Relaxed surfaces of UVTlO6 (P21/c)

Miller indices refer to the conventional cell with roughly a = 6.8 Å, b = 8.4 Å, c = 10.5 Å, beta = 105.0°. A slab's termination, or an adsorbate's site, needn't be the most stable one. Unless it was free, the lattice is the bulk crystal's, which may come from another functional.

A (100) slab (48 O, 8 Tl, 8 U and 8 V atoms), relaxed in r2SCAN:
72
Lattice="8.367 0 0 0 10.4907 0 0 0 29.2746" pbc="T T F"
Tl 6.211 0.748 8.135
Tl 6.339 5.993 8.135
O 7.162 3.541 8.968
O 5.389 8.786 8.968
O 0.445 0.043 9.443
O 3.739 5.289 9.443
O 4.016 1.5 9.612
O 0.168 6.745 9.612
V 7.125 3.166 10.544
V 5.426 8.411 10.544
O 6.609 1.402 10.651
O 5.942 6.647 10.651
O 0.472 2.478 11.061
O 5.507 3.638 11.12
O 3.711 7.724 11.061
O 7.044 8.884 11.12
U 0.183 0.188 11.213
U 4.001 5.434 11.213
U 4.337 1.612 11.387
U 8.213 6.857 11.387
O 7.856 4.585 11.524
O 4.694 9.83 11.524
O 2.877 3.395 11.591
O 1.307 8.641 11.591
O 2.43 0.387 11.864
O 1.754 5.632 11.864
V 1.225 3.888 12.045
V 2.959 9.133 12.045
O 8.173 0.337 12.977
O 4.378 5.582 12.977
O 4.735 1.68 13.146
O 7.816 6.926 13.146
O 1.049 3.58 13.617
O 3.134 8.826 13.617
Tl 6.555 4.285 14.402
Tl 5.995 9.53 14.402
Tl 1.812 1.108 14.873
Tl 2.372 6.353 14.873
O 7.318 1.812 15.658
O 5.233 7.057 15.658
O 3.632 3.712 16.129
O 0.551 8.958 16.129
O 0.194 5.056 16.297
O 3.989 10.301 16.297
V 7.142 1.505 17.23
V 5.408 6.75 17.23
O 5.937 5.006 17.411
O 6.613 10.251 17.411
O 5.49 1.997 17.684
O 7.06 7.242 17.684
O 0.511 0.808 17.751
O 3.673 6.053 17.751
U 4.03 3.781 17.888
U 0.154 9.026 17.888
U 8.184 5.204 18.061
U 4.366 10.45 18.061
O 2.86 1.754 18.155
O 7.895 2.914 18.214
O 1.323 7 18.155
O 4.656 8.16 18.214
O 1.759 3.991 18.624
O 2.425 9.236 18.624
V 1.243 2.227 18.731
V 2.941 7.472 18.731
O 4.351 3.893 19.663
O 8.199 9.138 19.663
O 4.629 0.104 19.831
O 7.922 5.349 19.831
O 1.205 1.852 20.307
O 2.978 7.097 20.307
Tl 2.156 4.645 21.139
Tl 2.028 9.89 21.139

A (100) slab (48 O, 8 Tl, 8 U and 8 V atoms), relaxed in r2SCAN:
72
Lattice="8.367 0 0 0 10.4907 0 0 0 28.3258" pbc="T T F"
Tl 1.716 2.744 8.102
Tl 2.468 7.989 8.102
O 7.388 3.503 8.471
O 5.162 8.748 8.471
O 0.738 0.17 8.98
O 3.445 5.415 8.98
O 3.854 1.505 9.178
O 0.329 6.75 9.178
V 7.139 3.198 10.019
V 5.412 8.443 10.019
O 6.64 1.467 10.231
O 5.911 6.712 10.231
O 5.466 3.703 10.445
O 7.085 8.948 10.445
O 0.552 2.531 10.526
O 3.631 7.777 10.526
U 0.187 0.238 10.708
U 3.997 5.483 10.708
U 4.387 1.65 10.897
U 8.164 6.895 10.897
O 2.877 3.45 11.09
O 7.857 4.594 11.092
O 1.306 8.696 11.09
O 4.693 9.839 11.092
O 2.443 0.441 11.493
O 1.741 5.686 11.493
V 1.231 3.953 11.61
V 2.953 9.198 11.61
O 8.103 0.327 12.457
O 4.448 5.572 12.457
O 4.849 1.787 12.633
O 7.701 7.033 12.633
O 1.066 3.578 13.169
O 3.117 8.823 13.169
Tl 6.581 4.292 13.918
Tl 5.97 9.538 13.918
Tl 1.786 1.1 14.408
Tl 2.397 6.346 14.408
O 7.301 1.815 15.157
O 5.25 7.06 15.157
O 3.518 3.605 15.693
O 0.666 8.85 15.693
O 0.264 5.066 15.869
O 3.919 10.311 15.869
V 7.136 1.44 16.716
V 5.414 6.685 16.716
O 5.925 4.952 16.833
O 6.626 10.197 16.833
O 0.51 0.799 17.234
O 5.49 1.942 17.236
O 3.674 6.044 17.234
O 7.061 7.188 17.236
U 3.98 3.743 17.428
U 0.203 8.988 17.428
U 8.18 5.155 17.618
U 4.37 10.4 17.618
O 7.815 2.861 17.8
O 4.736 8.107 17.8
O 2.901 1.69 17.881
O 1.282 6.935 17.881
O 1.727 3.926 18.094
O 2.456 9.171 18.094
V 1.228 2.195 18.307
V 2.955 7.44 18.307
O 4.513 3.887 19.148
O 8.038 9.133 19.148
O 7.629 5.223 19.346
O 4.922 10.468 19.346
O 0.979 1.89 19.855
O 3.205 7.135 19.855
Tl 6.651 2.649 20.224
Tl 5.899 7.894 20.224
